Relaxed crystal structures

RbCuF3 (C2221), relaxed in r2SCAN:
{"group": "C222_1", "cell": {"a": 5.983, "b": 10.12, "c": 9.89}, "sites": [["Rb", "4a", -0.0089, 0, 0], ["Rb", "4b", 0, 0.325, 0.25], ["Cu", "8c", -0.0124, 0.6603, 0.1115], ["F", "4a", 0.5028, 0, 0], ["F", "8c", 0.2162, 0.7405, 0.0098], ["F", "4b", 0, 0.8017, 0.25], ["F", "8c", 0.7689, 0.5808, 0.2218]]}

NaCuF3 (Pnma), relaxed in r2SCAN:
{"group": "Pbnm", "cell": {"a": 5.369, "b": 5.832, "c": 7.426}, "sites": [["Na", "4c", 0.983, 0.0759, 0.25], ["Cu", "4b", 0.5, 0, 0], ["F", "4c", 0.1077, 0.4648, 0.25], ["F", "8d", 0.711, 0.3294, 0.0517]]}

NaCuF3 (C2/c), relaxed in r2SCAN:
{"group": "C2/c", "cell": {"a": 7.929, "b": 7.927, "c": 7.538, "beta": 89.99}, "sites": [["Na", "4e", 0, -0.0237, 0.25], ["Na", "4e", 0, 0.5021, 0.25], ["Cu", "4c", 0.25, 0.25, 0], ["Cu", "4d", 0.25, 0.25, 0.5], ["F", "8f", 0.3176, 0.9783, 0.0023], ["F", "8f", 0.0256, 0.1868, 0.0507], ["F", "8f", 0.3082, 0.2596, 0.2509]]}

NaCuF3 (Ibam), relaxed in r2SCAN:
{"group": "Ibam", "cell": {"a": 5.452, "b": 5.724, "c": 7.704}, "sites": [["Na", "4a", 0, 0, 0.25], ["Cu", "4d", 0.5, 0, 0], ["F", "4b", 0.5, 0, 0.25], ["F", "8j", 0.1963, 0.1573, 0]]}

NaCuF3 (Pbam), relaxed in r2SCAN:
{"group": "Pbam", "cell": {"a": 5.451, "b": 5.717, "c": 3.855}, "sites": [["Na", "2a", 0, 0, 0], ["Cu", "2d", 0, 0.5, 0.5], ["F", "2c", 0, 0.5, 0], ["F", "4h", 0.1962, 0.1574, 0.5]]}
